Relaxed structures from a DFT study of interstitial Si inside the layer in free-standing monolayer MoSi2N4

They can include metastable forms and reference structures, such as a clean host or a free molecule. Learned potentials proposed many of the starting structures, and made any amorphous part.

A slab (Mo36N144Si73, charge +2), relaxed in HSE06:
253
Lattice="17.2989 0 0 -8.6494 14.9813 0 0 0 23" pbc="T T F"
N 1.431 0.792 7.944
N 15.763 0.778 7.881
N -0.038 3.338 7.949
N 4.374 0.793 7.995
N 1.433 5.888 7.996
N 7.215 0.826 8.093
N 10.082 0.829 8.091
N 12.943 0.821 8.075
N 2.859 3.315 8.078
N 5.756 3.323 8.093
N 8.642 3.327 8.093
N 11.524 3.328 8.088
N 14.4 3.323 8.07
N -1.447 5.835 8.084
N 4.315 5.82 8.093
N 7.201 5.822 8.094
N 10.086 5.825 8.088
N 12.97 5.825 8.088
N -2.886 8.324 8.094
N -0.007 8.337 8.095
N 2.881 8.332 8.093
N 5.761 8.317 8.093
N 8.646 8.319 8.089
N 11.53 8.321 8.089
N -4.325 10.816 8.094
N -1.444 10.818 8.095
N 1.437 10.819 8.092
N 4.318 10.813 8.091
N 7.202 10.812 8.088
N 10.089 10.816 8.088
N -5.761 13.307 8.083
N -2.874 13.303 8.094
N -0.002 13.312 8.092
N 2.87 13.309 8.085
N 5.741 13.295 8.076
N 8.637 13.305 8.07
Si -0.091 1.61 8.305
Si 2.922 1.592 8.363
Si 1.4 4.232 8.365
Si 14.387 1.645 8.523
Si -1.471 4.168 8.541
Si -7.217 14.118 8.539
Si 7.177 14.133 8.523
Si 5.785 1.657 8.574
Si 8.651 1.663 8.581
Si 11.518 1.663 8.574
Si 4.334 4.167 8.589
Si 7.207 4.161 8.582
Si 10.085 4.162 8.575
Si 12.96 4.161 8.569
Si -2.894 6.663 8.577
Si -0.016 6.685 8.569
Si 2.886 6.679 8.574
Si 5.766 6.658 8.582
Si 8.647 6.656 8.576
Si 11.527 6.658 8.575
Si 7.206 9.149 8.576
Si 10.088 9.15 8.575
Si -4.33 9.152 8.579
Si -1.449 9.161 8.584
Si 1.439 9.163 8.583
Si 4.325 9.156 8.581
Si -5.767 11.639 8.577
Si -2.882 11.642 8.584
Si 2.878 11.649 8.576
Si 5.757 11.64 8.574
Si 8.642 11.639 8.569
Si -0.002 11.651 8.58
Si -4.31 14.121 8.568
Si -1.436 14.142 8.582
Si 1.436 14.146 8.576
Si 4.307 14.138 8.565
N -0.228 1.53 10.034
N 3.026 1.515 10.192
N 1.386 4.361 10.195
N 5.766 1.662 10.314
N 8.65 1.666 10.319
N 11.534 1.667 10.313
N 14.416 1.658 10.278
Mo 1.423 2.486 10.328
N -1.43 4.164 10.291
N 4.33 4.164 10.321
N 7.206 4.159 10.321
N 10.092 4.162 10.314
N 12.981 4.161 10.309
N -2.881 6.655 10.317
N 0.002 6.668 10.316
N 2.882 6.66 10.315
N 5.763 6.657 10.321
N 8.649 6.658 10.315
N 11.534 6.658 10.314
N -4.326 9.154 10.318
N -1.443 9.155 10.322
N 1.442 9.155 10.321
N 4.326 9.155 10.32
N 7.209 9.155 10.314
N 10.091 9.156 10.314
N -5.768 11.655 10.317
N -2.884 11.651 10.322
N -0.001 11.652 10.319
N 2.883 11.651 10.315
N 5.769 11.652 10.313
N 8.653 11.657 10.309
N -4.316 14.145 10.315
N -1.441 14.149 10.321
N 1.441 14.149 10.315
N 4.322 14.147 10.305
N -7.2 14.157 10.29
N 7.202 14.151 10.278
Mo -0.003 0.02 11.503
Mo 8.653 0.001 11.548
Mo 11.535 0.001 11.54
Mo 14.419 0.001 11.526
Mo -1.425 2.483 11.503
Mo 10.095 2.499 11.545
Mo 12.987 2.495 11.532
Mo -2.875 4.988 11.539
Mo -0.006 5.015 11.55
Mo 8.652 4.994 11.547
Mo 11.537 4.992 11.543
Mo -4.324 7.489 11.546
Mo 7.21 7.492 11.547
Mo 10.092 7.491 11.545
Mo -5.767 9.988 11.546
Mo -2.885 9.986 11.55
Mo 2.886 9.99 11.549
Mo 5.77 9.989 11.545
Mo 8.651 9.992 11.543
Mo -7.209 12.493 11.539
Mo 1.443 12.485 11.547
Mo 4.327 12.486 11.54
Mo 7.213 12.495 11.532
Mo -5.751 14.965 11.549
Mo 5.77 0.001 11.553
Mo 4.342 2.516 11.558
Mo 7.209 2.493 11.551
Mo 2.909 5 11.558
Mo 5.772 4.997 11.555
Mo -1.439 7.492 11.551
Mo 1.445 7.493 11.554
Mo 4.322 7.494 11.551
Mo 0.001 9.989 11.551
Mo -4.323 12.486 11.551
Mo -1.44 12.484 11.55
Si 1.461 2.508 12.553
N 5.764 1.665 12.793
N 8.655 1.667 12.777
N 11.543 1.668 12.766
N 14.445 1.662 12.761
N -1.414 4.149 12.766
N 4.331 4.165 12.797
N 7.212 4.161 12.779
N 10.096 4.163 12.775
N 12.986 4.157 12.767
N -2.88 6.65 12.774
N 0.008 6.657 12.79
N 2.883 6.657 12.793
N 5.768 6.662 12.779
N 8.652 6.659 12.777
N 11.535 6.657 12.775
N -4.327 9.154 12.777
N -1.442 9.155 12.778
N 1.444 9.158 12.781
N 4.329 9.159 12.777
N 7.212 9.159 12.775
N 10.091 9.158 12.775
N -5.772 11.658 12.773
N -2.884 11.651 12.778
N 0.002 11.653 12.78
N 2.888 11.656 12.775
N 5.775 11.659 12.766
N 8.652 11.664 12.767
N -1.438 14.15 12.781
N -7.205 14.178 12.765
N -4.322 14.156 12.789
N 1.447 14.151 12.775
N 4.332 14.153 12.765
N 7.221 14.175 12.761
N -0.006 1.66 12.934
N 2.91 1.661 12.949
N 1.452 4.187 12.949
Si 5.786 1.662 14.54
Si 8.661 1.667 14.517
Si 11.535 1.668 14.506
Si 14.412 1.661 14.512
Si -1.435 4.16 14.523
Si 4.335 4.168 14.548
Si 7.217 4.164 14.52
Si 10.096 4.165 14.515
Si 12.977 4.163 14.509
Si -2.883 6.659 14.515
Si 0.002 6.675 14.539
Si 2.891 6.677 14.54
Si 5.773 6.664 14.521
Si 8.654 6.661 14.518
Si 11.534 6.659 14.516
Si -4.325 9.155 14.518
Si -1.442 9.16 14.518
Si 1.446 9.166 14.521
Si 4.333 9.164 14.517
Si 7.213 9.158 14.516
Si 10.093 9.156 14.516
Si -2.879 11.649 14.518
Si -5.766 11.651 14.515
Si 0.005 11.655 14.52
Si 2.888 11.657 14.515
Si 5.771 11.652 14.506
Si 8.652 11.653 14.509
Si -4.31 14.143 14.539
Si -1.43 14.148 14.521
Si 4.326 14.15 14.505
Si 7.203 14.147 14.512
Si -7.205 14.155 14.523
Si 1.448 14.151 14.515
Si -0.034 1.645 14.688
Si 2.927 1.646 14.701
Si 1.448 4.209 14.702
N 7.225 0.831 15.006
N 10.1 0.835 14.996
N 12.974 0.834 14.984
N 5.776 3.329 15.013
N 8.657 3.331 15.001
N 11.539 3.331 14.993
N 14.422 3.327 14.986
N -1.438 5.825 14.996
N 4.33 5.834 15.013
N 7.212 5.828 15.003
N 10.094 5.827 15.001
N 12.978 5.824 14.997
N -2.882 8.322 14.999
N 0.001 8.336 15.005
N 2.891 8.339 15.007
N 5.772 8.328 15.002
N 8.652 8.325 15.001
N 11.533 8.323 15.001
N -4.325 10.821 14.999
N -1.439 10.822 15.002
N 1.447 10.827 15.004
N 4.332 10.826 14.996
N 7.213 10.824 14.993
N 10.092 10.823 14.997
N -5.765 13.32 14.995
N -2.872 13.311 15.004
N 0.009 13.318 15.003
N 2.89 13.32 14.997
N 5.768 13.315 14.984
N 8.651 13.322 14.986
N 1.444 0.822 15.108
N 4.373 0.809 15.094
N 15.818 0.81 15.075
N -0.008 3.337 15.108
N 2.902 3.34 15.119
N 1.445 5.879 15.094

A slab (Mo36N144Si73, charge +2), relaxed in HSE06:
253
Lattice="17.2989 0 0 -8.6494 14.9813 0 0 0 23" pbc="T T F"
N 4.405 0.784 7.913
N 15.779 0.785 7.915
N 1.442 0.818 7.976
N -0.014 3.332 7.984
N 2.896 3.331 7.987
N 1.442 5.885 7.979
N 7.232 0.822 8.062
N 10.091 0.828 8.069
N 12.951 0.822 8.062
N 5.772 3.324 8.061
N 8.652 3.327 8.07
N 11.53 3.328 8.07
N 14.409 3.324 8.061
N -1.441 5.83 8.066
N 4.325 5.83 8.066
N 7.208 5.825 8.069
N 10.091 5.826 8.067
N 12.974 5.825 8.07
N -2.884 8.323 8.072
N -0.002 8.334 8.072
N 2.886 8.334 8.072
N 5.767 8.322 8.072
N 8.65 8.322 8.068
N 11.532 8.322 8.068
N -4.323 10.817 8.07
N -1.439 10.815 8.072
N 1.442 10.818 8.07
N 4.323 10.815 8.072
N 7.207 10.817 8.07
N 10.091 10.82 8.067
N -5.759 13.314 8.059
N -2.864 13.299 8.064
N 0.006 13.309 8.067
N 2.878 13.309 8.067
N 5.748 13.299 8.064
N 8.643 13.314 8.059
Si -0.085 1.613 8.331
Si 2.97 1.611 8.33
Si 1.441 4.227 8.349
Si 5.797 1.651 8.527
Si 14.386 1.652 8.527
Si -1.464 4.17 8.54
Si 4.347 4.17 8.541
Si -0.01 6.68 8.55
Si 2.893 6.68 8.55
Si -7.208 14.127 8.531
Si -4.299 14.128 8.525
Si 7.183 14.129 8.526
Si 8.66 1.663 8.557
Si 11.523 1.663 8.557
Si 7.217 4.162 8.555
Si 10.091 4.164 8.555
Si 12.966 4.162 8.555
Si -2.89 6.663 8.557
Si 5.773 6.662 8.557
Si 8.652 6.659 8.554
Si 11.53 6.659 8.554
Si -4.327 9.153 8.556
Si -1.445 9.158 8.561
Si 1.442 9.162 8.56
Si 4.329 9.158 8.561
Si 7.211 9.153 8.556
Si 10.091 9.153 8.553
Si -5.764 11.644 8.553
Si -2.877 11.641 8.558
Si 0.002 11.648 8.557
Si 2.882 11.648 8.557
Si 5.761 11.641 8.558
Si 8.647 11.644 8.552
Si -1.427 14.139 8.552
Si 1.442 14.145 8.555
Si 4.312 14.14 8.553
N -0.222 1.53 10.098
N 3.109 1.527 10.096
N 1.441 4.349 10.178
N 5.78 1.659 10.276
N 8.652 1.666 10.295
N 11.53 1.666 10.295
N 14.403 1.659 10.276
Mo 1.444 2.458 10.296
N -1.441 4.163 10.282
N 4.324 4.163 10.283
N 7.206 4.162 10.294
N 10.091 4.164 10.294
N 12.976 4.162 10.294
N -2.881 6.657 10.297
N 0.002 6.662 10.293
N 2.882 6.662 10.293
N 5.765 6.657 10.297
N 8.649 6.66 10.293
N 11.533 6.66 10.293
N -4.326 9.156 10.295
N -1.443 9.154 10.299
N 1.442 9.154 10.299
N 4.326 9.153 10.299
N 7.21 9.156 10.295
N 10.091 9.159 10.293
N 0.001 11.65 10.295
N 2.883 11.65 10.295
N -5.769 11.66 10.292
N -2.884 11.651 10.296
N 5.768 11.651 10.296
N 8.652 11.66 10.292
N -4.313 14.147 10.276
N -1.437 14.146 10.292
N 1.442 14.148 10.294
N 4.321 14.147 10.292
N 7.197 14.148 10.277
N -7.207 14.163 10.276
Mo 2.9 0.005 11.506
Mo 5.773 -0.001 11.52
Mo 8.652 -0.001 11.524
Mo 11.531 0 11.524
Mo 14.41 -0.001 11.52
Mo 17.283 0.006 11.506
Mo 4.345 2.497 11.509
Mo 7.209 2.494 11.522
Mo 10.091 2.499 11.524
Mo 12.973 2.495 11.522
Mo 15.838 2.499 11.509
Mo -2.883 4.994 11.525
Mo -0.012 5.001 11.528
Mo 2.894 5.001 11.528
Mo 5.766 4.993 11.525
Mo 8.65 4.995 11.524
Mo 11.533 4.995 11.524
Mo -4.326 7.492 11.525
Mo -1.439 7.491 11.529
Mo 1.442 7.492 11.53
Mo 4.323 7.49 11.529
Mo 7.209 7.492 11.525
Mo 10.091 7.493 11.524
Mo -5.767 9.992 11.523
Mo -2.885 9.988 11.526
Mo 0 9.988 11.528
Mo 2.884 9.988 11.528
Mo 5.769 9.988 11.526
Mo 8.651 9.992 11.523
Mo -7.208 12.497 11.52
Mo -4.324 12.491 11.521
Mo -1.44 12.483 11.524
Mo 1.442 12.484 11.526
Mo 4.324 12.483 11.524
Mo 7.208 12.491 11.521
Si 1.442 2.502 12.521
N -5.77 11.663 12.75
N 8.653 11.663 12.75
N -7.207 14.183 12.743
N 5.761 1.662 12.756
N 8.65 1.666 12.752
N 11.533 1.667 12.752
N 14.422 1.662 12.756
N -1.435 4.153 12.757
N 4.318 4.152 12.757
N 7.206 4.161 12.752
N 10.091 4.164 12.754
N 12.976 4.161 12.752
N -2.883 6.657 12.755
N 0.005 6.653 12.765
N 2.878 6.653 12.765
N 5.766 6.656 12.755
N 8.65 6.66 12.755
N 11.532 6.66 12.755
N -4.328 9.157 12.755
N -1.444 9.155 12.755
N 1.442 9.156 12.759
N 4.328 9.155 12.755
N 7.211 9.157 12.755
N 10.091 9.16 12.754
N -2.886 11.654 12.751
N 0 11.652 12.757
N 2.884 11.652 12.756
N 5.77 11.654 12.751
N -1.44 14.149 12.753
N 1.442 14.149 12.755
N 4.324 14.149 12.753
N -4.326 14.165 12.754
N 7.21 14.166 12.754
N -0.022 1.664 12.913
N 2.906 1.663 12.913
N 1.441 4.183 12.921
Si 5.781 1.661 14.506
Si 8.655 1.667 14.492
Si 11.528 1.667 14.492
Si 14.402 1.661 14.505
Si -1.445 4.163 14.511
Si 4.328 4.163 14.511
Si 7.212 4.164 14.494
Si 10.091 4.165 14.495
Si 12.97 4.164 14.494
Si -2.887 6.662 14.496
Si -0.003 6.674 14.514
Si 2.886 6.674 14.514
Si 5.771 6.661 14.496
Si 8.651 6.661 14.496
Si 11.531 6.661 14.496
Si -4.328 9.157 14.495
Si -1.446 9.16 14.495
Si 1.442 9.163 14.499
Si 4.329 9.16 14.495
Si 7.211 9.157 14.495
Si 10.091 9.157 14.495
Si -2.883 11.65 14.491
Si 5.766 11.65 14.491
Si -5.767 11.653 14.491
Si 0 11.654 14.496
Si 2.883 11.654 14.496
Si 8.651 11.653 14.491
Si -4.314 14.144 14.504
Si -1.435 14.147 14.493
Si 1.442 14.149 14.495
Si 4.319 14.147 14.493
Si 7.198 14.144 14.504
Si -7.208 14.156 14.498
Si -0.04 1.647 14.668
Si 2.923 1.646 14.668
Si 1.442 4.207 14.675
N 7.218 0.831 14.976
N 10.091 0.833 14.977
N 12.964 0.831 14.976
N 5.769 3.328 14.978
N 8.65 3.331 14.977
N 11.532 3.331 14.977
N 14.413 3.328 14.978
N -1.442 5.828 14.98
N 4.326 5.828 14.98
N 7.209 5.826 14.979
N 10.091 5.828 14.981
N 12.974 5.827 14.979
N -2.885 8.325 14.979
N -0.003 8.335 14.982
N 2.887 8.335 14.982
N 5.769 8.324 14.979
N 8.651 8.325 14.98
N 11.532 8.325 14.98
N -4.327 10.823 14.975
N -1.443 10.822 14.978
N 1.442 10.824 14.982
N 4.327 10.822 14.978
N 7.211 10.823 14.975
N 10.091 10.824 14.976
N -5.766 13.323 14.969
N -2.877 13.312 14.974
N 0.002 13.317 14.98
N 2.882 13.317 14.98
N 5.761 13.312 14.974
N 8.65 13.323 14.969
N 1.442 0.824 15.08
N 4.369 0.81 15.06
N 15.814 0.81 15.06
N -0.013 3.338 15.087
N 2.896 3.338 15.087
N 1.442 5.877 15.067

A slab (Mo36N144Si73, charge +1, net moment 3 μB), relaxed in HSE06:
253
Lattice="17.2989 0 0 -8.6494 14.9813 0 0 0 23" pbc="T T F"
N 0 3.409 7.917
N -5.697 13.277 7.918
N 5.697 13.277 7.918
N 1.459 0.842 7.959
N 15.841 0.842 7.96
N 8.65 13.297 7.959
N 4.331 0.828 8.05
N 7.21 0.832 8.06
N 10.089 0.832 8.06
N 12.968 0.828 8.051
N 2.883 3.337 8.05
N 5.766 3.329 8.059
N 8.649 3.33 8.057
N 11.533 3.329 8.059
N 14.416 3.337 8.051
N -1.445 5.847 8.053
N 1.445 5.847 8.053
N 4.325 5.828 8.06
N 7.208 5.826 8.057
N 10.091 5.826 8.057
N 12.974 5.828 8.06
N -2.882 8.324 8.059
N 0 8.329 8.056
N 2.882 8.324 8.059
N 5.765 8.321 8.06
N 8.65 8.324 8.059
N 11.534 8.322 8.06
N -4.309 10.806 8.053
N -1.437 10.817 8.056
N 1.436 10.817 8.056
N 4.308 10.806 8.053
N 7.201 10.816 8.051
N 10.098 10.816 8.05
N -2.863 13.31 8.053
N 0 13.316 8.059
N 2.863 13.31 8.053
Si 0 1.745 8.356
Si -7.139 14.109 8.357
Si 7.139 14.109 8.357
Si 2.896 1.672 8.526
Si 5.771 1.665 8.549
Si 8.649 1.667 8.55
Si 11.528 1.665 8.55
Si 14.403 1.672 8.527
Si -1.443 4.186 8.524
Si 1.443 4.186 8.524
Si 4.327 4.165 8.55
Si 7.209 4.162 8.549
Si 10.09 4.162 8.548
Si 12.972 4.166 8.549
Si 0 6.67 8.547
Si 5.768 6.657 8.55
Si 8.649 6.657 8.548
Si 11.531 6.657 8.55
Si -1.441 9.156 8.549
Si 1.44 9.156 8.549
Si 7.206 9.151 8.55
Si 10.093 9.151 8.549
Si -5.746 11.639 8.524
Si -2.873 11.646 8.547
Si 2.873 11.646 8.548
Si 5.746 11.639 8.525
Si 8.65 11.638 8.526
Si 0 11.651 8.549
Si -4.303 14.138 8.524
Si 4.303 14.138 8.525
Si -2.887 6.665 8.552
Si 2.887 6.665 8.552
Si -4.321 9.149 8.552
Si 4.321 9.149 8.552
Si -1.434 14.149 8.552
Si 1.434 14.149 8.552
N 0 1.921 10.112
N -6.987 14.021 10.113
N 6.987 14.021 10.113
Mo 0 0.001 10.323
N 2.88 1.663 10.27
N 5.763 1.663 10.286
N 8.649 1.666 10.286
N 11.536 1.663 10.286
N 14.419 1.663 10.27
N -1.441 4.177 10.272
N 1.441 4.177 10.272
N 4.322 4.16 10.286
N 7.207 4.161 10.285
N 10.092 4.161 10.285
N 12.977 4.16 10.286
N -2.885 6.66 10.288
N 0 6.664 10.285
N 2.885 6.66 10.288
N 5.767 6.658 10.286
N 8.649 6.659 10.285
N 11.531 6.658 10.286
N -4.324 9.153 10.288
N -1.441 9.155 10.286
N 1.441 9.155 10.286
N 4.324 9.153 10.288
N 7.208 9.159 10.286
N 10.091 9.159 10.286
N -5.753 11.645 10.272
N -2.879 11.65 10.285
N 2.879 11.649 10.285
N 5.753 11.645 10.272
N 0 11.652 10.286
N 8.649 11.655 10.27
N -4.312 14.141 10.272
N -1.44 14.15 10.288
N 1.44 14.15 10.288
N 4.312 14.141 10.272
Mo 8.649 0.002 11.517
Mo -1.443 2.511 11.502
Mo 1.443 2.511 11.502
Mo 4.32 2.494 11.514
Mo 7.206 2.497 11.516
Mo 10.092 2.497 11.516
Mo 12.979 2.494 11.514
Mo -2.879 4.995 11.515
Mo 0 5 11.514
Mo 2.879 4.995 11.515
Mo 5.765 4.993 11.516
Mo 8.649 4.994 11.516
Mo 11.533 4.993 11.516
Mo -1.442 7.493 11.517
Mo 1.442 7.493 11.517
Mo 4.326 7.49 11.517
Mo 7.208 7.492 11.516
Mo 10.09 7.492 11.516
Mo 12.973 7.49 11.517
Mo -5.763 9.99 11.515
Mo -2.881 9.986 11.517
Mo 0 9.988 11.517
Mo 2.881 9.986 11.517
Mo 5.763 9.99 11.515
Mo 8.649 9.993 11.514
Mo -7.197 12.476 11.502
Mo -4.319 12.481 11.514
Mo -1.44 12.484 11.517
Mo 1.439 12.484 11.517
Mo 4.319 12.481 11.514
Mo 7.197 12.476 11.502
Mo -5.754 14.976 11.502
Mo -2.884 14.977 11.515
Mo 2.884 14.977 11.515
Mo 5.754 14.976 11.502
Si 0 0 12.516
N 2.869 1.657 12.741
N 5.762 1.663 12.743
N 8.649 1.666 12.746
N 11.537 1.663 12.743
N 14.43 1.657 12.741
N 4.321 4.158 12.743
N 7.207 4.161 12.746
N 10.092 4.161 12.746
N 12.978 4.158 12.743
N -2.884 6.658 12.745
N 0 6.662 12.747
N 2.884 6.658 12.745
N 5.768 6.657 12.746
N 8.649 6.659 12.746
N 11.531 6.657 12.746
N -4.326 9.155 12.745
N -1.442 9.155 12.748
N 1.441 9.155 12.748
N 4.325 9.154 12.745
N 7.209 9.16 12.743
N 10.09 9.16 12.743
N -5.765 11.661 12.75
N -2.881 11.651 12.747
N 0 11.652 12.748
N 2.88 11.651 12.747
N 8.65 11.668 12.741
N 4.331 14.143 12.75
N -1.441 14.15 12.745
N 1.441 14.15 12.745
N -1.433 4.159 12.75
N 1.433 4.159 12.75
N 5.765 11.661 12.75
N -4.331 14.143 12.75
N 0 1.689 12.913
N -7.187 14.137 12.913
N 7.188 14.137 12.913
Si 2.882 1.664 14.489
Si 5.767 1.665 14.481
Si 8.649 1.667 14.483
Si 11.532 1.665 14.48
Si 14.417 1.664 14.489
Si -1.442 4.175 14.494
Si 1.442 4.175 14.494
Si 4.326 4.162 14.481
Si 7.208 4.162 14.484
Si 10.091 4.162 14.484
Si 12.973 4.162 14.481
Si -2.886 6.662 14.481
Si 0 6.665 14.484
Si 2.886 6.662 14.481
Si 5.768 6.657 14.483
Si 8.649 6.658 14.484
Si 11.531 6.657 14.483
Si -4.323 9.151 14.481
Si -1.441 9.155 14.485
Si 1.441 9.155 14.485
Si 4.323 9.151 14.481
Si 7.208 9.154 14.48
Si 10.091 9.154 14.48
Si -5.755 11.645 14.494
Si -2.878 11.649 14.484
Si 2.877 11.649 14.484
Si 5.755 11.645 14.494
Si 0 11.652 14.485
Si 8.649 11.654 14.489
Si -4.313 14.143 14.494
Si -1.437 14.15 14.481
Si 1.437 14.15 14.481
Si 4.313 14.143 14.494
Si 0 1.709 14.657
Si -7.169 14.127 14.657
Si 7.169 14.127 14.656
N 4.325 0.831 14.97
N 7.207 0.833 14.972
N 10.091 0.833 14.972
N 12.974 0.831 14.97
N 2.882 3.33 14.97
N 5.765 3.329 14.972
N 8.649 3.33 14.975
N 11.534 3.329 14.972
N 14.417 3.33 14.97
N -1.444 5.836 14.973
N 1.444 5.836 14.973
N 4.325 5.825 14.972
N 7.208 5.826 14.975
N 10.091 5.826 14.975
N 12.974 5.825 14.972
N -2.884 8.323 14.974
N 0 8.325 14.977
N 2.883 8.323 14.974
N 5.767 8.323 14.972
N 8.649 8.324 14.972
N 11.532 8.323 14.972
N -4.317 10.812 14.973
N -1.439 10.819 14.977
N 1.439 10.819 14.977
N 4.317 10.812 14.973
N 7.206 10.821 14.97
N 10.093 10.821 14.97
N -2.873 13.314 14.973
N 0 13.317 14.973
N 2.873 13.314 14.973
N 1.455 0.84 15.082
N 15.844 0.84 15.083
N 0 3.381 15.061
N -5.721 13.291 15.06
N 5.721 13.291 15.06
N 8.65 13.302 15.082
